Relaxed point defects in GeSb4Te7 (P-3m1)

Each is one defect in a periodic cell, named by the atoms that it adds and removes. Nearby atoms may have rearranged, and its site needn't be the most stable one. Unless it was free, the lattice is the bulk crystal's, which may come from another functional.

Co in place of one Ge atom (CoGe6Sb28Te49, charge -1, atomic moments summing to 1.9 μB), relaxed in r2SCAN+rVV10:
84
Lattice="-8.5407 -7.3964 0 2.1352 -11.0947 0 -2.1352 -3.6982 24.0549" pbc="T T T"
Ge -6.434 -11.08 0.021
Ge -2.109 -11.108 0.003
Ge -2.129 -3.633 0.007
Te -6.528 -6.239 1.547
Te 0.06 -9.913 1.604
Te -2.143 -6.16 1.635
Te -0.014 -2.327 1.565
Te -2.156 -13.557 1.656
Te -6.414 -13.546 1.655
Te -4.284 -9.867 1.659
Sb -6.41 -16.047 3.626
Sb -0.027 -12.325 3.636
Sb -6.404 -8.631 3.622
Sb -2.077 -8.64 3.567
Sb -4.307 -4.966 3.62
Sb -0.02 -4.886 3.575
Sb -4.287 -12.321 3.653
Te -6.437 -18.48 5.334
Te -4.311 -14.795 5.333
Te -6.466 -11.072 5.334
Te -2.169 -11.075 5.333
Te -4.292 -7.406 5.312
Te -0.02 -7.348 5.293
Te -2.207 -3.705 5.321
Te -6.385 -13.564 8.345
Te -2.121 -13.566 8.342
Te -8.528 -9.864 8.338
Te -4.255 -9.863 8.34
Te 0.021 -9.861 8.344
Te -2.113 -6.167 8.345
Te -4.253 -17.266 8.35
Sb -6.408 -16.014 10.042
Sb -8.542 -12.315 10.038
Sb -4.271 -12.315 10.044
Sb -0.005 -12.317 10.04
Sb -6.406 -8.621 10.047
Sb -2.135 -8.618 10.038
Sb -4.272 -4.918 10.046
Te -6.409 -18.493 12.029
Te -4.269 -14.793 12.028
Te -6.407 -11.102 12.024
Te -2.137 -11.089 12.029
Te -4.275 -7.397 12.025
Te -0.003 -7.398 12.026
Te -2.138 -3.696 12.024
Sb -4.272 -17.271 14.007
Sb -6.409 -13.573 14.014
Sb -2.139 -13.57 14.007
Sb -8.54 -9.873 14.013
Sb -4.274 -9.875 14.007
Sb -0.004 -9.874 14.017
Sb -2.135 -6.174 14.01
Te -6.431 -16.023 15.708
Te -8.565 -12.329 15.711
Te -4.29 -12.324 15.713
Te -0.017 -12.326 15.716
Te -6.423 -8.626 15.709
Te -2.165 -8.624 15.706
Te -4.291 -4.926 15.704
Te -6.343 -18.486 18.726
Te -4.258 -14.781 18.738
Te -6.382 -11.115 18.713
Te -2.083 -11.118 18.716
Te -4.235 -7.396 18.716
Te -2.118 -3.711 18.715
Te -8.53 -14.843 18.758
Sb -4.242 -17.223 20.429
Sb -2.148 -13.559 20.427
Sb -8.526 -9.865 20.412
Sb -4.265 -9.869 20.395
Sb -2.141 -6.143 20.424
Sb -8.53 -17.303 20.475
Sb -6.475 -13.548 20.479
Te -6.406 -16.028 22.412
Te -8.607 -12.278 22.444
Te -4.267 -12.325 22.389
Te -6.396 -8.632 22.392
Te -2.138 -8.645 22.394
Te -8.538 -19.862 22.482
Te -2.019 -15.947 22.504
Ge -6.423 -18.555 24.041
Ge -6.442 -11.083 24.045
Ge -2.118 -11.11 24.028
Co -0.003 -14.792 24.052

Co in place of one Ge atom (CoGe6Sb28Te49, atomic moments summing to 1.1 μB), relaxed in r2SCAN+rVV10:
84
Lattice="-8.5407 -7.3964 0 2.1352 -11.0947 0 -2.1352 -3.6982 24.0549" pbc="T T T"
Ge -2.133 -11.105 0.019
Ge 0.009 -7.391 0.012
Ge -2.138 -3.626 0.019
Te -6.62 -6.292 1.477
Te -0.01 -2.225 1.488
Te -2.151 -6.154 1.643
Te -2.161 -13.562 1.656
Te -6.421 -13.541 1.657
Te -4.286 -9.859 1.665
Te 0.011 -9.882 1.652
Sb -6.409 -16.05 3.616
Sb -0.033 -12.295 3.614
Sb -6.418 -8.616 3.625
Sb -2.122 -8.641 3.564
Sb 0.004 -4.953 3.627
Sb -4.286 -12.315 3.67
Sb -4.271 -4.934 3.695
Te -6.457 -18.471 5.327
Te -4.317 -14.789 5.342
Te -6.472 -11.072 5.338
Te -2.172 -11.064 5.334
Te -4.311 -7.393 5.337
Te -0.024 -7.339 5.301
Te -2.213 -3.693 5.328
Te -4.252 -17.266 8.345
Te -6.378 -13.563 8.349
Te -2.12 -13.565 8.345
Te -8.532 -9.868 8.339
Te -4.252 -9.865 8.344
Te 0.02 -9.858 8.342
Te -2.114 -6.17 8.352
Sb -6.405 -16.015 10.045
Sb -8.54 -12.319 10.043
Sb -0.006 -12.32 10.042
Sb -6.404 -8.615 10.043
Sb -2.135 -8.622 10.047
Sb -4.267 -12.314 10.052
Sb -4.269 -4.92 10.051
Te -6.411 -18.496 12.033
Te -4.267 -14.793 12.033
Te -6.407 -11.099 12.025
Te -2.136 -11.092 12.032
Te -4.276 -7.399 12.024
Te -0.001 -7.399 12.028
Te -2.134 -3.695 12.023
Sb -4.274 -17.272 14.004
Sb -6.408 -13.571 14.008
Sb -2.139 -13.577 14.014
Sb -8.539 -9.871 14.014
Sb -4.275 -9.877 14.003
Sb -0.002 -9.873 14.013
Sb -2.137 -6.177 14.008
Te -6.43 -16.02 15.7
Te -8.565 -12.334 15.709
Te -4.292 -12.324 15.707
Te -0.013 -12.324 15.714
Te -6.424 -8.628 15.705
Te -2.165 -8.629 15.701
Te -4.29 -4.927 15.708
Te -6.339 -18.494 18.712
Te -8.527 -14.851 18.739
Te -4.24 -14.795 18.705
Te -6.377 -11.126 18.705
Te -2.077 -11.117 18.702
Te -4.233 -7.401 18.694
Te -2.094 -3.718 18.712
Sb -4.279 -17.255 20.355
Sb -8.557 -17.235 20.425
Sb -2.133 -13.57 20.427
Sb -8.518 -9.892 20.436
Sb -4.267 -9.873 20.38
Sb -2.144 -6.138 20.431
Sb -6.429 -13.546 20.486
Te -6.398 -16.034 22.41
Te -8.561 -12.307 22.401
Te -4.263 -12.33 22.388
Te -6.391 -8.626 22.399
Te -2.133 -8.648 22.398
Te -8.541 -19.964 22.563
Te -1.935 -15.897 22.571
Ge -6.415 -18.56 24.034
Ge -8.562 -14.795 24.042
Ge -6.42 -11.086 24.035
Co -0.007 -14.794 24.051

Co in place of one Ge atom (CoGe6Sb28Te49, charge +1), relaxed in HSE06:
84
Lattice="-8.5407 -7.3964 0 2.1352 -11.0947 0 -2.1352 -3.6982 24.0549" pbc="T T T"
Ge 0.008 -7.402 0.001
Ge -2.147 -3.648 0.009
Te 0.185 -9.988 1.496
Te -6.631 -6.291 1.464
Te -0.003 -2.203 1.482
Te -2.145 -6.174 1.636
Te -2.162 -13.565 1.651
Te -6.418 -13.547 1.652
Te -4.28 -9.864 1.661
Sb -6.384 -16.064 3.578
Sb -4.283 -12.325 3.626
Sb -0.014 -12.296 3.584
Sb -6.446 -8.644 3.592
Sb -2.19 -8.614 3.607
Sb 0.011 -4.991 3.607
Sb -4.25 -4.901 3.638
Te -0.011 -7.359 5.238
Te -6.448 -18.48 5.278
Te -4.3 -14.808 5.266
Te -6.473 -11.083 5.271
Te -2.161 -11.074 5.259
Te -4.269 -7.403 5.256
Te -2.208 -3.711 5.255
Te -4.246 -17.265 8.41
Te -6.376 -13.565 8.414
Te -2.115 -13.568 8.408
Te -8.523 -9.868 8.403
Te -4.244 -9.871 8.407
Te 0.025 -9.861 8.409
Te -2.105 -6.17 8.415
Sb -6.407 -16.013 10.081
Sb -8.54 -12.319 10.08
Sb -4.267 -12.313 10.09
Sb -0.004 -12.327 10.077
Sb -6.402 -8.616 10.082
Sb -2.134 -8.621 10.079
Sb -4.268 -4.915 10.09
Te -6.407 -18.498 12.029
Te -4.264 -14.794 12.029
Te -6.405 -11.101 12.024
Te -2.136 -11.091 12.029
Te -4.276 -7.397 12.025
Te 0 -7.398 12.027
Te -2.135 -3.693 12.025
Sb -4.273 -17.276 13.964
Sb -6.407 -13.569 13.975
Sb -2.139 -13.574 13.974
Sb -8.536 -9.863 13.977
Sb -4.273 -9.878 13.964
Sb -0.001 -9.871 13.975
Sb -2.132 -6.177 13.973
Te -6.437 -16.022 15.639
Te -8.566 -12.33 15.645
Te -4.297 -12.321 15.648
Te -6.425 -8.624 15.646
Te -2.166 -8.625 15.64
Te -4.294 -4.927 15.644
Te -0.018 -12.323 15.651
Te -6.346 -18.48 18.791
Te -8.54 -14.832 18.809
Te -4.28 -14.785 18.79
Te -6.39 -11.117 18.787
Te -2.078 -11.107 18.776
Te -4.249 -7.38 18.783
Te -2.103 -3.711 18.767
Sb -4.305 -17.286 20.41
Sb -8.568 -17.198 20.445
Sb -6.364 -13.572 20.437
Sb -4.272 -9.86 20.427
Sb -2.108 -13.543 20.453
Sb -8.54 -9.891 20.462
Sb -2.168 -6.124 20.471
Te -6.407 -16.017 22.414
Te -4.272 -12.328 22.388
Te -6.391 -8.624 22.398
Te -2.134 -8.645 22.397
Te -8.548 -19.989 22.566
Te -1.923 -15.904 22.583
Te -8.738 -12.204 22.556
Ge -6.417 -18.535 24.041
Ge -8.563 -14.785 24.047
Ge -4.261 -14.791 24.05
Co -0.007 -14.794 24.052
Ge -6.429 -11.093 24.05

Co in place of one Ge atom (CoGe6Sb28Te49, atomic moments summing to 1.1 μB), relaxed in HSE06:
84
Lattice="-8.5407 -7.3964 0 2.1352 -11.0947 0 -2.1352 -3.6982 24.0549" pbc="T T T"
Ge -2.137 -11.106 0.02
Co 2.13 -11.094 -0.002
Ge 0.005 -7.381 0.016
Ge -2.136 -3.622 0.026
Te -6.604 -6.281 1.487
Te -0.012 -2.244 1.497
Te -2.158 -13.553 1.646
Te -6.428 -13.543 1.649
Te -2.154 -6.161 1.64
Te -4.291 -9.854 1.663
Te -0.034 -9.857 1.678
Sb -2.14 -8.633 3.537
Sb -6.42 -16.045 3.592
Sb -4.29 -12.306 3.638
Sb -0.047 -12.287 3.58
Sb -6.423 -8.609 3.595
Sb -0.001 -4.966 3.6
Sb -4.277 -4.925 3.674
Te -0.03 -7.335 5.238
Te -6.467 -18.467 5.264
Te -4.318 -14.786 5.274
Te -6.476 -11.072 5.27
Te -2.181 -11.064 5.27
Te -4.335 -7.375 5.27
Te -2.222 -3.698 5.257
Te -4.251 -17.265 8.411
Te -6.376 -13.569 8.41
Te -2.116 -13.565 8.409
Te -8.525 -9.87 8.404
Te -4.246 -9.866 8.409
Te 0.025 -9.862 8.412
Te -2.113 -6.173 8.412
Sb -6.406 -16.017 10.08
Sb -8.543 -12.321 10.077
Sb -4.27 -12.316 10.084
Sb -0.005 -12.325 10.078
Sb -6.404 -8.617 10.076
Sb -2.135 -8.621 10.083
Sb -4.267 -4.922 10.083
Te -6.409 -18.495 12.033
Te -4.267 -14.793 12.032
Te -6.408 -11.098 12.024
Te -2.136 -11.094 12.03
Te -4.278 -7.399 12.023
Te -0.002 -7.399 12.028
Te -2.135 -3.697 12.022
Sb -4.276 -17.271 13.97
Sb -6.408 -13.571 13.971
Sb -2.14 -13.575 13.977
Sb -8.538 -9.868 13.976
Sb -4.272 -9.876 13.97
Sb -0.001 -9.873 13.978
Sb -2.138 -6.177 13.973
Te -6.43 -16.021 15.642
Te -8.57 -12.332 15.642
Te -4.298 -12.326 15.645
Te -0.019 -12.324 15.65
Te -6.427 -8.627 15.644
Te -2.167 -8.624 15.644
Te -4.293 -4.928 15.641
Te -6.327 -18.491 18.788
Te -8.522 -14.854 18.805
Te -4.217 -14.814 18.774
Te -6.37 -11.123 18.774
Te -2.075 -11.116 18.775
Te -4.232 -7.4 18.772
Te -2.082 -3.721 18.779
Sb -4.275 -17.261 20.378
Sb -8.55 -17.222 20.448
Sb -4.262 -9.882 20.411
Sb -6.413 -13.554 20.51
Sb -2.129 -13.58 20.454
Sb -8.505 -9.899 20.469
Sb -2.131 -6.141 20.456
Te -6.397 -16.027 22.412
Te -8.516 -12.331 22.373
Te -4.26 -12.336 22.386
Te -6.393 -8.635 22.405
Te -2.125 -8.646 22.4
Te -8.537 -19.944 22.552
Te -1.946 -15.908 22.563
Ge -6.415 -18.565 24.026
Ge -8.559 -14.805 24.035
Ge -6.416 -11.083 24.031

Co in place of one Ge atom (CoGe6Sb28Te49, charge -1, atomic moments summing to 1.9 μB), relaxed in HSE06:
84
Lattice="-8.5407 -7.3964 0 2.1352 -11.0947 0 -2.1352 -3.6982 24.0549" pbc="T T T"
Ge -6.428 -11.087 0.019
Ge -2.109 -11.111 0.001
Ge -2.125 -3.637 0.009
Te 0.023 -9.892 1.624
Te -6.498 -6.218 1.565
Te -2.147 -6.163 1.645
Te -0.014 -2.377 1.588
Te -2.151 -13.552 1.653
Te -6.417 -13.548 1.653
Te -4.291 -9.865 1.657
Sb -2.081 -8.633 3.543
Sb -6.421 -16.044 3.605
Sb -4.291 -12.313 3.619
Sb -0.032 -12.325 3.612
Sb -6.404 -8.625 3.594
Sb -4.309 -4.962 3.602
Sb -0.029 -4.892 3.551
Te -4.308 -7.397 5.249
Te -0.027 -7.363 5.23
Te -6.439 -18.478 5.276
Te -4.315 -14.794 5.264
Te -6.468 -11.069 5.262
Te -2.169 -11.074 5.268
Te -2.207 -3.698 5.256
Te -4.25 -17.263 8.407
Te -6.379 -13.566 8.405
Te -2.113 -13.565 8.404
Te -8.523 -9.865 8.401
Te -4.247 -9.866 8.403
Te 0.024 -9.864 8.403
Te -2.114 -6.167 8.401
Sb -6.408 -16.017 10.076
Sb -8.544 -12.317 10.069
Sb -4.27 -12.317 10.075
Sb -0.003 -12.317 10.075
Sb -6.407 -8.619 10.075
Sb -2.134 -8.62 10.072
Sb -4.273 -4.918 10.076
Te -6.409 -18.492 12.027
Te -4.27 -14.792 12.026
Te -6.408 -11.097 12.023
Te -2.137 -11.093 12.028
Te -4.276 -7.398 12.023
Te -0.002 -7.398 12.025
Te -2.138 -3.697 12.022
Sb -4.272 -17.271 13.976
Sb -6.41 -13.572 13.982
Sb -2.138 -13.572 13.979
Sb -8.541 -9.872 13.978
Sb -4.274 -9.873 13.979
Sb -0.002 -9.874 13.985
Sb -2.137 -6.173 13.977
Te -8.57 -12.326 15.647
Te -6.432 -8.624 15.648
Te -2.164 -8.623 15.648
Te -4.296 -4.928 15.645
Te -6.432 -16.024 15.652
Te -4.298 -12.326 15.65
Te -0.022 -12.327 15.652
Te -6.342 -18.491 18.795
Te -8.523 -14.827 18.82
Te -4.244 -14.793 18.799
Te -6.378 -11.116 18.785
Te -2.081 -11.121 18.786
Te -4.235 -7.393 18.785
Te -2.11 -3.712 18.775
Sb -4.241 -17.227 20.448
Sb -8.519 -9.864 20.438
Sb -4.258 -9.875 20.428
Sb -2.13 -6.145 20.443
Sb -8.521 -17.297 20.497
Sb -6.47 -13.556 20.507
Sb -2.149 -13.567 20.452
Te -6.402 -16.027 22.406
Te -8.572 -12.297 22.427
Te -4.26 -12.325 22.393
Te -6.399 -8.637 22.396
Te -2.133 -8.642 22.396
Te -8.537 -19.814 22.462
Te -2.053 -15.973 22.485
Ge -6.426 -18.553 24.038
Ge -6.441 -11.079 24.046
Ge -2.124 -11.102 24.03
Co -0.006 -14.793 24.052
